Relaxed structures: Al0.125Ga0.875As0.375Sb0.625/Ge0.875Sn0.125 on ZnS0.375Te0.625(110)

Each layer is strained to the substrate's lattice, and an alloy is one quasirandom cell.

Bulk Al0.125Ga0.875As0.375Sb0.625, strained in its (110) plane (2 Al, 6 As, 14 Ga and 10 Sb atoms), relaxed in r2SCAN+rVV10:
32
Lattice="8.2279 0 0 0 11.636 0 0 0 8.5214" pbc="T T T"
Sb 2.021 4.398 1.101
Sb 6.203 4.412 1.104
Ga 8.215 6.016 1.071
Sb 2.034 10.126 1.091
As 6.212 10.11 1.092
Ga 4.226 11.525 1.068
Ga 4.121 5.915 1.192
Ga 8.133 11.622 1.169
Sb 4.14 1.393 3.192
As 8.185 1.379 3.192
Ga 1.937 2.819 3.192
Ga 6.277 2.872 3.188
As 4.143 7.323 3.196
As 8.206 7.31 3.195
Ga 2.053 8.605 3.193
Ga 6.186 8.733 3.186
Ga 4.124 5.916 5.207
Al 8.116 11.62 5.212
Sb 2.021 4.395 5.291
Sb 6.202 4.402 5.287
Ga 8.212 6.014 5.325
Sb 2.03 10.126 5.295
As 6.219 10.087 5.296
Al 4.244 11.506 5.324
Sb 4.152 1.395 7.461
Sb 8.192 1.393 7.462
Ga 2.055 2.931 7.46
Ga 6.173 2.995 7.462
Sb 4.13 7.292 7.462
As 8.19 7.31 7.46
Ga 1.943 8.692 7.454
Ga 6.264 8.816 7.463

Bulk Ge0.875Sn0.125, strained in its (110) plane (28 Ge and 4 Sn atoms), relaxed in r2SCAN+rVV10:
32
Lattice="8.2279 0 0 0 11.636 0 0 0 8.1319" pbc="T T T"
Ge 6.156 4.342 1.035
Ge 4.117 5.767 1.037
Ge 2.078 10.188 1.039
Ge 0.002 11.633 1.036
Ge 4.12 0.015 1.052
Ge 2.07 4.31 1.052
Ge 8.225 5.687 1.112
Ge 6.162 10.288 1.115
Ge 4.126 1.482 3.019
Ge 8.213 1.482 3.02
Ge 2.07 2.808 2.968
Ge 6.151 2.907 3.032
Ge 4.142 7.28 3.021
Ge 8.194 7.267 3.007
Ge 2.054 8.641 2.97
Ge 6.169 8.758 3.025
Ge 8.144 5.792 4.97
Ge 6.158 10.3 4.973
Ge 4.182 0.117 5.051
Ge 8.161 0.096 5.066
Sn 2.066 4.329 5.055
Ge 6.148 4.353 5.065
Ge 4.18 5.87 5.07
Sn 2.072 10.203 5.072
Ge 4.142 1.46 7.147
Ge 8.197 1.459 7.147
Ge 6.169 2.929 7.135
Sn 0.054 7.199 7.14
Sn 6.095 8.833 7.121
Ge 2.054 2.831 7.201
Ge 4.077 7.205 7.151
Ge 2.153 8.71 7.207

A superlattice of the two layers (4 Al, 12 As, 28 Ga, 56 Ge, 20 Sb and 8 Sn atoms), relaxed in r2SCAN:
128
Lattice="8.2279 0 0 0 11.636 0 0 0 33.3065" pbc="T T T"
Ga 4.215 0.017 0.981
Ga 8.134 0.05 1.049
Sb 6.171 4.312 1.095
Ga 4.109 5.894 1.097
Sb 2.065 10.15 1.075
Sb 2.059 4.262 1.188
Ga 0.007 5.855 1.242
As 6.174 10.223 1.267
Sb 4.127 1.316 3.245
As 8.195 1.308 3.188
Ga 6.262 2.782 3.2
As 4.139 7.252 3.163
Ga 2.059 8.564 3.174
Ga 6.175 8.682 3.243
Ga 1.947 2.732 3.29
As 8.208 7.254 3.268
Ga 4.124 5.871 5.199
Al 8.115 11.552 5.215
Sb 2.016 4.363 5.331
Sb 6.208 4.359 5.28
As 6.225 10.014 5.35
Sb 2.026 10.053 5.307
Ga 8.212 5.983 5.394
Al 4.246 11.418 5.356
Sb 4.153 1.339 7.475
Sb 8.19 1.339 7.462
Ga 2.056 2.875 7.479
Ga 6.171 2.946 7.463
Sb 4.132 7.23 7.471
As 8.189 7.257 7.52
Ga 1.946 8.633 7.481
Ga 6.262 8.755 7.506
Sb 2.022 4.331 9.644
Sb 6.202 4.344 9.648
Ga 8.216 5.948 9.626
Sb 2.036 10.08 9.636
As 6.209 10.067 9.628
Ga 4.226 11.483 9.617
Ga 4.12 5.852 9.722
Ga 8.131 11.574 9.699
As 8.181 1.321 11.732
Ga 1.937 2.749 11.726
As 4.147 7.269 11.721
As 8.201 7.263 11.727
Ga 2.055 8.553 11.742
Ga 6.185 8.69 11.704
Sb 4.144 1.335 11.755
Ga 6.277 2.823 11.754
Ga 4.121 5.849 13.722
Sb 2.019 4.337 13.799
Ga 8.22 5.961 13.841
As 6.219 10.033 13.806
Al 8.122 11.566 13.756
Sb 6.207 4.335 13.878
Sb 2.028 10.053 13.867
Al 4.238 11.447 13.89
Sb 4.122 1.402 16.006
Sb 8.217 1.409 15.985
Ga 2.057 3.004 16.047
Sb 4.113 7.267 15.962
As 8.216 7.267 15.967
Ga 6.268 8.782 15.969
Ga 6.168 3.002 16.136
Ga 1.947 8.733 16.12
Ge 2.042 4.441 18.008
Ge 8.206 5.865 18.033
Ge 6.19 10.179 17.987
Ge 6.181 4.435 18.079
Ge 2.03 10.176 18.079
Ge 4.129 5.792 18.163
Ge 4.123 11.535 18.166
Ge 8.211 11.582 18.194
Ge 2.056 2.882 19.914
Ge 4.134 1.538 20.01
Ge 8.19 7.351 20.011
Ge 2.053 8.69 20.028
Ge 6.165 8.811 20.023
Ge 8.201 1.548 20.069
Ge 6.163 2.986 20.06
Ge 4.143 7.345 20.09
Ge 8.148 5.813 21.941
Ge 6.149 10.377 21.967
Ge 4.176 0.204 22.069
Ge 8.161 0.161 22.107
Sn 2.074 4.35 22.054
Ge 6.143 4.393 22.103
Ge 4.179 5.91 22.112
Sn 2.077 10.273 22.102
Sn 0.057 7.246 24.117
Sn 6.098 8.891 24.122
Ge 4.144 1.516 24.175
Ge 8.195 1.511 24.189
Ge 2.054 2.883 24.227
Ge 6.171 2.981 24.168
Ge 4.078 7.261 24.182
Ge 2.153 8.766 24.222
Ge 0.001 0.045 26.201
Ge 4.119 0.059 26.197
Ge 2.067 4.375 26.204
Ge 6.16 4.404 26.182
Ge 4.119 5.824 26.199
Ge 2.075 10.235 26.188
Ge 8.224 5.757 26.252
Ge 6.164 10.325 26.28
Ge 4.126 1.543 28.147
Ge 2.071 2.879 28.13
Ge 2.056 8.69 28.116
Ge 8.217 1.538 28.178
Ge 6.155 2.96 28.162
Ge 4.14 7.326 28.19
Ge 8.2 7.314 28.177
Ge 6.169 8.798 28.21
Ge 8.157 0.146 30.218
Ge 4.183 0.18 30.17
Sn 2.074 4.39 30.239
Ge 6.149 4.418 30.172
Ge 8.14 5.846 30.159
Sn 2.075 10.274 30.19
Ge 6.152 10.364 30.155
Ge 4.195 5.933 30.251
Ge 6.174 2.926 32.155
Ge 2.153 8.674 32.229
Ge 4.178 1.452 32.285
Ge 8.164 1.453 32.316
Ge 2.054 2.769 32.305
Sn 6.107 8.886 32.317
Sn 0.041 7.222 32.364
Ge 4.1 7.24 32.353
